Relaxed surfaces of RuLa15O16Se4S8 (Pmm2)

Miller indices refer to the conventional cell with roughly a = 8.5 Å, b = 8.1 Å, c = 13.0 Å. A slab's termination, or an adsorbate's site, needn't be the most stable one. Unless it was free, the lattice is the bulk crystal's, which may come from another functional.

A (001) slab (30 La, 32 O, 2 Ru, 16 S and 8 Se atoms), relaxed in r2SCAN with the first 28 atoms held:
88
Lattice="11.7666 0 0 -0.5961 11.7515 0 0 0 28.1061" pbc="T T F"
La 7.286 1.476 11.65
La 10.066 4.4 11.65
La 1.105 7.351 11.65
La 3.885 10.276 11.65
La 1.395 1.467 11.841
La 4.19 4.408 11.841
La 6.98 7.343 11.841
La 9.776 10.284 11.841
S 5.102 0.743 13.794
S 9.456 2.197 13.799
S 7.896 3.679 13.799
S 0.484 5.133 13.794
S 10.687 6.619 13.794
S 3.274 8.072 13.799
S 1.715 9.555 13.799
S 6.069 11.009 13.794
Se 0 0 14.38
Se 2.793 2.938 14.354
Se 5.585 5.876 14.38
Se 8.378 8.814 14.354
La 2.928 0.043 15.916
La -0.105 2.927 15.916
La 5.691 2.949 15.916
La 2.657 5.833 15.916
La 8.514 5.919 15.916
La 5.48 8.803 15.916
La 11.276 8.825 15.916
La 8.242 11.709 15.916
Se 1.397 1.469 7.941
Se 4.189 4.406 7.941
Se 6.982 7.345 7.941
Se 9.774 10.282 7.941
La 10.38 1.318 9.388
La 4.182 1.617 9.395
La 1.403 4.258 9.395
La 6.972 4.557 9.388
La 4.198 7.194 9.388
La 9.767 7.493 9.395
La 6.989 10.134 9.395
La 0.791 10.433 9.388
O 5.883 0 10.177
O 8.676 2.938 10.172
O -0.298 5.876 10.177
O 2.495 8.814 10.172
O 0 0 10.743
O 2.917 0.02 10.67
O -0.128 2.914 10.67
O 2.793 2.938 10.742
O 5.714 2.962 10.67
O 2.669 5.856 10.67
O 5.585 5.876 10.743
O 8.502 5.895 10.67
O 5.457 8.79 10.67
O 8.378 8.814 10.742
O 11.299 8.838 10.67
O 8.254 11.732 10.67
O 7.255 1.443 16.677
O 10.097 4.433 16.677
O 1.074 7.319 16.677
O 3.916 10.309 16.677
O 10.275 1.418 17.134
O 7.077 4.458 17.134
O 4.094 7.293 17.134
O 0.895 10.334 17.134
O 4.215 1.586 17.197
O 1.371 4.29 17.197
O 9.8 7.462 17.197
O 6.956 10.165 17.197
Ru 0 0 17.302
O 1.34 1.409 17.289
O 4.246 4.466 17.289
Ru 5.585 5.876 17.302
O 6.925 7.285 17.289
O 9.831 10.342 17.289
La 5.883 0 18.287
La 8.676 2.938 18.323
La -0.298 5.876 18.287
La 2.495 8.814 18.323
La 2.793 2.938 18.375
La 8.378 8.814 18.375
S 8.028 0.731 20.062
S 6.504 2.179 20.062
S 10.848 3.697 20.062
S 9.324 5.145 20.062
S 1.847 6.606 20.062
S 0.323 8.055 20.062
S 4.666 9.572 20.062
S 3.142 11.021 20.062

A (101) slab (60 La, 64 O, 4 Ru, 32 S and 16 Se atoms), relaxed in r2SCAN with the first 82 atoms held:
176
Lattice="16.2136 0 0 -8.1068 15.5389 0 0 0 29.8991" pbc="T T F"
O 0 1.828 12.155
O 8.107 1.828 12.155
O 4.053 1.86 12.176
O 12.16 1.86 12.176
O -1.937 9.89 12.347
O 1.937 9.89 12.347
O 6.169 9.89 12.347
O 10.044 9.89 12.347
Ru 0 10.03 12.439
Ru 8.107 10.03 12.439
La 2.018 2.919 12.871
La 6.089 2.919 12.871
La 10.124 2.919 12.871
La 14.196 2.919 12.871
La -4.053 10.921 13.024
La 4.053 10.921 13.024
S 4.053 5.303 13.146
S 12.16 5.303 13.146
S 0 5.306 13.151
S 8.107 5.306 13.151
La -2.049 7.676 13.397
La 2.049 7.676 13.397
La 6.058 7.676 13.397
La 10.155 7.676 13.397
La -4.053 15.341 13.522
La 0 15.306 13.505
La 4.053 15.341 13.522
La 8.107 15.306 13.505
O -4.053 8.805 14.12
O 0 8.757 14.103
O 4.053 8.805 14.12
O 8.107 8.757 14.103
O 2.016 0.946 14.178
O 6.091 0.946 14.178
O 10.123 0.946 14.178
O 14.197 0.946 14.178
Se -6.037 12.916 14.334
Se -2.07 12.916 14.334
Se 2.07 12.916 14.334
Se 6.037 12.916 14.334
S 0 4.125 14.95
S 4.053 4.119 14.949
S 8.107 4.125 14.95
S 12.16 4.119 14.949
O -2.03 7.312 15.756
O 2.03 7.312 15.756
O 6.077 7.312 15.756
O 10.137 7.312 15.756
O 0 15.316 15.91
O 8.107 15.316 15.91
O -4.053 15.358 15.937
O 4.053 15.358 15.937
La 2.024 0.738 16.54
La 6.082 0.738 16.54
La 10.131 0.738 16.54
La 14.189 0.738 16.54
La -4.053 8.454 16.505
La 0 8.451 16.503
La 4.053 8.454 16.505
La 8.107 8.451 16.503
S -2.043 10.732 16.706
S 2.043 10.732 16.706
S 6.064 10.732 16.706
S 10.15 10.732 16.706
La -4.053 13.135 16.882
La 0 13.105 16.857
La 4.053 13.135 16.882
La 8.107 13.105 16.857
La -2.049 5.293 17.027
La 2.049 5.293 17.027
La 6.058 5.293 17.027
La 10.155 5.293 17.027
O 0 6.37 17.739
O 8.107 6.37 17.739
O -6.091 14.192 17.671
O -2.016 14.192 17.671
O 2.016 14.192 17.671
O 6.091 14.192 17.671
O 4.053 6.404 17.775
O 12.16 6.404 17.775
Se 0 2.86 17.934
Se 8.107 2.86 17.934
S -4.053 9.898 7.747
S 4.053 9.898 7.747
O 0 4.081 8.759
O 4.053 4.132 8.752
O 8.107 4.081 8.759
O 12.16 4.132 8.752
O -6.229 11.939 8.923
O -1.878 11.939 8.923
O 1.878 11.939 8.923
O 6.229 11.939 8.923
La -4.053 12.668 8.983
La 4.053 12.668 8.983
S -6.061 15.365 9.056
S -2.046 15.365 9.056
S 2.046 15.365 9.056
S 6.061 15.365 9.056
La -2.021 5.11 9.313
La 2.021 5.11 9.313
La 6.085 5.11 9.313
La 10.128 5.11 9.313
La 0 12.933 9.564
La 8.107 12.933 9.564
La -2.146 9.817 9.818
La 2.146 9.817 9.818
La 5.961 9.817 9.818
La 10.253 9.817 9.818
La 0 2.01 9.852
La 4.053 2.026 9.873
La 8.107 2.01 9.852
La 12.16 2.026 9.873
Se 0 7.337 10
Se 8.107 7.337 10
O 2.026 3.115 10.486
O 6.081 3.115 10.486
O 10.133 3.115 10.486
O 14.188 3.115 10.486
Se 4.053 7.248 10.682
Se 12.16 7.248 10.682
O 0 10.796 10.671
O 8.107 10.796 10.671
O -4.053 11.07 10.715
O 4.053 11.07 10.715
S -6.004 14.596 11.058
S -2.103 14.596 11.058
S 2.103 14.596 11.058
S 6.004 14.596 11.058
Se 4.053 2.882 17.797
Se 12.16 2.882 17.797
S -2.048 9.542 18.505
S 2.048 9.542 18.505
S 6.059 9.542 18.505
S 10.154 9.542 18.505
O 0 12.706 19.223
O 8.107 12.706 19.223
O -4.053 12.781 19.26
O 4.053 12.781 19.26
O -1.94 5.109 19.469
O 1.94 5.109 19.469
O 6.167 5.109 19.469
O 10.047 5.109 19.469
Ru 0 5.155 19.524
Ru 8.107 5.155 19.524
La -6.067 13.904 20.036
La -2.04 13.904 20.036
La 2.04 13.904 20.036
La 6.067 13.904 20.036
S 0 0.625 20.07
S 8.107 0.625 20.07
La 4.053 6.036 20.171
La 12.16 6.036 20.171
La 2.096 2.859 20.532
La 6.011 2.859 20.532
La 10.203 2.859 20.532
La 14.117 2.859 20.532
S 4.053 0.531 20.6
S 12.16 0.531 20.6
La -4.053 10.838 20.603
La 4.053 10.838 20.603
La 0 10.918 20.606
La 8.107 10.918 20.606
O 0 3.828 21.058
O 8.107 3.828 21.057
O 4.053 3.933 21.11
O 12.16 3.933 21.11
O -6.099 11.823 21.11
O -2.007 11.823 21.11
O 2.007 11.823 21.11
O 6.099 11.823 21.11
Se -2.857 8.245 21.894
Se 2.857 8.245 21.894
Se 5.251 8.245 21.894
Se 10.963 8.245 21.894
S 0 15.109 21.899
S 8.107 15.109 21.899

A (102) slab (60 La, 64 O, 4 Ru, 32 S and 16 Se atoms, net moment 0.4 μB), relaxed in r2SCAN with the first 78 atoms held:
176
Lattice="16.2136 0 0 0 21.4397 0 0 0 24.9802" pbc="T T F"
O 0 10.016 10.68
O 4.053 10.046 10.719
O 8.107 10.016 10.68
O 12.16 10.046 10.719
O 1.937 20.738 10.682
O 6.169 20.738 10.682
O 10.044 20.738 10.682
O 14.276 20.738 10.682
La 0 7.616 10.837
La 8.107 7.616 10.837
Ru 0 20.84 10.816
Ru 8.107 20.84 10.816
La 4.053 7.636 10.871
La 12.16 7.636 10.871
La 2.049 18.301 10.936
La 6.058 18.301 10.936
La 10.155 18.301 10.936
La 14.165 18.301 10.936
S 2.043 3.705 11.218
S 6.064 3.705 11.218
S 10.15 3.705 11.218
S 14.171 3.705 11.218
S 0 14.435 11.22
S 4.053 14.43 11.217
S 8.107 14.435 11.22
S 12.16 14.43 11.217
La 2.024 10.712 11.594
La 6.082 10.712 11.594
La 10.131 10.712 11.594
La 14.189 10.712 11.594
La 4.053 0.045 11.663
La 12.16 0.045 11.663
O 2.016 8.371 11.967
O 6.091 8.371 11.967
O 10.123 8.371 11.967
O 14.197 8.371 11.967
O 0 19.086 11.962
O 4.053 19.125 11.993
O 8.107 19.086 11.962
O 12.16 19.125 11.993
O 0 6.413 12.987
O 4.053 6.437 13.018
O 8.107 6.413 12.987
O 12.16 6.437 13.018
O 2.03 17.173 13.04
O 6.077 17.173 13.04
O 10.137 17.173 13.04
O 14.183 17.173 13.04
Se 2.07 1.491 13.562
Se 6.037 1.491 13.562
Se 10.177 1.491 13.562
Se 14.144 1.491 13.562
La 0 4.021 13.575
La 4.053 4.048 13.603
La 8.107 4.021 13.575
La 12.16 4.048 13.603
Se 4.053 12.235 13.593
Se 12.16 12.235 13.593
Se 0 12.25 13.614
Se 8.107 12.25 13.614
La 2.049 14.846 13.567
La 6.058 14.846 13.567
La 10.155 14.846 13.567
La 14.165 14.846 13.567
La 2.018 7.204 14.025
La 6.089 7.204 14.025
La 10.124 7.204 14.025
La 14.196 7.204 14.025
La 0 17.999 14.123
La 4.053 18.001 14.126
La 8.107 17.999 14.123
La 12.16 18.001 14.126
O 2.016 4.909 14.603
O 6.091 4.909 14.603
O 10.123 4.909 14.603
O 14.197 4.909 14.603
O 4.053 15.646 14.643
O 12.16 15.646 14.643
O 2.034 2.487 8.043
O 6.073 2.487 8.043
O 10.141 2.487 8.043
O 14.18 2.487 8.043
O 0 13.121 7.978
O 4.053 13.115 7.981
O 8.107 13.121 7.977
O 12.16 13.115 7.981
Se 2.035 8.434 8.417
Se 6.072 8.434 8.417
Se 10.141 8.434 8.417
Se 14.179 8.434 8.417
Se 4.053 19.309 8.376
Se 12.16 19.309 8.376
La 2.105 0.226 8.505
La 6.002 0.226 8.505
La 10.212 0.226 8.505
La 14.109 0.226 8.505
La 0 10.742 8.486
La 4.053 10.747 8.499
La 8.107 10.742 8.486
La 12.16 10.747 8.499
La 2.027 13.895 8.833
La 6.08 13.895 8.833
La 10.134 13.895 8.833
La 14.187 13.895 8.833
Se 0 19.41 8.757
Se 8.107 19.41 8.757
La 4.053 3.356 8.918
La 12.16 3.356 8.918
La 0 3.264 8.98
La 8.107 3.264 8.98
O 0 0.996 9.539
O 8.107 0.996 9.539
O 2.024 11.709 9.477
O 6.083 11.709 9.477
O 10.131 11.709 9.477
O 14.19 11.709 9.477
O 4.053 1.095 9.557
O 12.16 1.095 9.557
S 2.024 5.413 9.891
S 6.082 5.413 9.891
S 10.131 5.413 9.891
S 14.189 5.413 9.891
S 0 16.106 9.89
S 4.053 16.109 9.874
S 8.107 16.106 9.89
S 12.16 16.109 9.874
O 0 15.56 14.51
O 8.107 15.559 14.509
S 4.054 9.239 15.173
S 12.16 9.239 15.173
S 2.054 20.08 15.196
S 6.053 20.08 15.195
S 10.161 20.08 15.195
S 14.159 20.08 15.196
Ru 0 13.755 15.599
Ru 8.107 13.753 15.599
S 0 8.839 15.752
S 8.107 8.838 15.751
O 2.045 13.893 15.826
O 6.061 13.893 15.827
O 10.153 13.893 15.827
O 14.169 13.893 15.826
O 0 3.342 15.869
O 8.107 3.342 15.869
La 0 0.951 16.022
La 8.107 0.951 16.022
O 4.053 3.432 15.969
O 12.16 3.432 15.969
La 4.054 0.998 16.073
La 12.16 0.998 16.073
La 2.082 11.525 16.107
La 6.027 11.526 16.107
La 10.186 11.526 16.107
La 14.131 11.525 16.107
S 2.016 18.294 16.342
S 6.091 18.294 16.342
S 10.122 18.294 16.342
S 14.198 18.294 16.342
S 4.053 7.468 16.353
S 12.16 7.468 16.353
S 0 6.853 16.512
S 8.107 6.853 16.512
La 1.993 4.069 16.691
La 6.114 4.069 16.691
La 10.099 4.069 16.691
La 14.221 4.069 16.691
La 4.054 14.572 16.656
La 12.16 14.572 16.656
O 0 12.104 16.868
O 8.107 12.102 16.872
O 2.008 1.762 17.012
O 6.098 1.762 17.012
O 10.115 1.762 17.012
O 14.205 1.762 17.012
O 4.052 12.291 17.087
O 12.161 12.291 17.087

A (011) slab (60 La, 64 O, 4 Ru, 32 S and 16 Se atoms), relaxed in r2SCAN with the first 62 atoms held:
176
Lattice="17.0568 0 0 8.5284 15.3116 0 0 0 28.989" pbc="T T F"
O 8.528 6.713 11.989
O 17.057 6.713 11.989
O 10.618 14.343 11.973
O 14.967 14.343 11.973
O 19.147 14.343 11.973
O 23.495 14.343 11.973
Se 8.528 3.184 12.124
Se 17.057 3.184 12.124
Ru 8.528 14.471 12.053
Ru 17.057 14.471 12.053
La 12.793 15.243 12.535
La 21.321 15.243 12.535
La 10.621 12.163 13.027
La 14.964 12.163 13.027
La 19.15 12.163 13.027
La 23.492 12.163 13.027
O 12.793 13.013 13.536
O 21.321 13.013 13.536
S 5.343 9.302 13.604
S 11.714 9.302 13.604
S 13.871 9.302 13.604
S 20.243 9.302 13.604
O 8.528 13.303 13.607
O 17.057 13.303 13.607
O 6.439 5.615 13.705
O 10.617 5.615 13.705
O 14.968 5.615 13.705
O 19.146 5.615 13.705
Se 8.528 9.777 13.901
Se 17.057 9.777 13.901
La 4.264 6.405 14.196
La 12.793 6.405 14.196
La 8.528 6.571 14.292
La 17.057 6.571 14.292
La 2.005 3.397 14.697
La 6.524 3.397 14.697
La 10.533 3.397 14.697
La 15.052 3.397 14.697
O 4.264 4.23 15.217
O 12.793 4.23 15.217
S 3.181 0.562 15.336
S 5.347 0.562 15.336
S 11.71 0.562 15.336
S 13.876 0.562 15.336
O 8.528 4.524 15.401
O 17.057 4.524 15.401
O 10.606 12.239 15.437
O 14.979 12.239 15.437
O 19.134 12.239 15.437
O 23.508 12.239 15.437
Se 8.528 0.992 15.636
Se 17.057 0.992 15.636
La 12.793 13.1 15.975
La 21.321 13.1 15.975
La 8.528 13.229 16.055
La 17.057 13.229 16.055
La 6.436 10.04 16.428
La 10.621 10.04 16.428
La 14.964 10.04 16.428
La 19.15 10.04 16.428
O 12.793 10.871 16.969
O 21.321 10.871 16.969
La 6.474 7.505 8.044
La 10.583 7.505 8.044
La 15.002 7.505 8.044
La 19.111 7.505 8.044
O 12.793 8.163 8.374
O 21.321 8.163 8.374
O 8.528 8.522 8.364
O 17.057 8.522 8.364
S 3.195 4.767 8.457
S 5.333 4.767 8.457
S 11.724 4.767 8.457
S 13.861 4.767 8.457
O 2.062 1.14 8.694
O 6.467 1.14 8.694
O 10.59 1.14 8.694
O 14.995 1.14 8.694
Se 8.528 5.218 8.672
Se 17.057 5.218 8.672
La 4.264 2.023 9.113
La 12.793 2.023 9.113
La 8.528 2.12 9.265
La 17.057 2.12 9.265
La 10.635 14.304 9.654
La 14.95 14.304 9.654
La 19.163 14.304 9.654
La 23.479 14.304 9.654
S 11.724 11.455 10.134
S 13.862 11.455 10.134
S 20.252 11.455 10.134
S 22.39 11.455 10.134
O 12.793 15.11 10.08
O 21.321 15.11 10.08
O 6.459 7.783 10.257
O 10.598 7.783 10.257
O 14.987 7.783 10.257
O 19.126 7.783 10.257
O 8.528 15.304 10.277
O 17.057 15.304 10.277
Se 8.528 12.025 10.414
Se 17.057 12.025 10.414
La 12.793 8.633 10.747
La 21.321 8.633 10.747
La 8.528 8.782 10.783
La 17.057 8.782 10.783
La 6.511 5.55 11.331
La 10.545 5.55 11.331
La 15.04 5.55 11.331
La 19.074 5.55 11.331
S 3.189 2.694 11.81
S 5.339 2.694 11.81
S 11.718 2.694 11.81
S 13.867 2.694 11.81
O 4.264 6.427 11.778
O 12.793 6.427 11.778
S 5.336 7.156 17.017
S 11.721 7.156 17.017
S 13.864 7.156 17.017
S 20.25 7.156 17.017
O 2.093 3.442 17.093
O 6.435 3.442 17.093
O 10.621 3.442 17.093
O 14.964 3.442 17.093
O 8.528 11.03 17.144
O 17.057 11.03 17.144
Se 8.528 7.654 17.31
Se 17.057 7.654 17.31
La 4.264 4.249 17.612
La 12.793 4.249 17.612
La 8.528 4.406 17.725
La 17.057 4.406 17.725
La 1.99 1.186 18.257
La 6.538 1.186 18.257
La 10.519 1.186 18.257
La 15.067 1.186 18.257
O 4.264 2.087 18.72
O 12.793 2.087 18.72
S 11.715 13.665 18.719
S 13.871 13.665 18.719
S 20.243 13.665 18.719
S 22.399 13.665 18.719
O 6.43 10.02 18.837
O 10.627 10.02 18.837
O 14.958 10.02 18.837
O 19.155 10.02 18.837
O 8.528 2.406 18.883
O 17.057 2.406 18.883
Ru 8.528 10.109 18.888
Ru 17.057 10.109 18.888
Se 8.528 14.264 18.878
Se 17.057 14.264 18.878
La 12.793 10.921 19.321
La 21.321 10.921 19.321
La 6.41 7.839 19.859
La 10.647 7.839 19.859
La 14.938 7.839 19.859
La 19.175 7.839 19.859
O 12.793 8.708 20.254
O 21.321 8.708 20.254
S 3.189 5.061 20.392
S 5.34 5.061 20.392
S 11.717 5.061 20.392
S 13.868 5.061 20.392
O 8.528 8.948 20.389
O 17.057 8.948 20.389
O 2.092 1.671 20.672
O 6.437 1.671 20.671
O 10.62 1.671 20.671
O 14.965 1.671 20.672
Se 8.528 5.537 20.666
Se 17.057 5.537 20.666
La 4.264 2.36 20.928
La 12.793 2.36 20.928
La 8.528 2.466 21.078
La 17.057 2.466 21.078
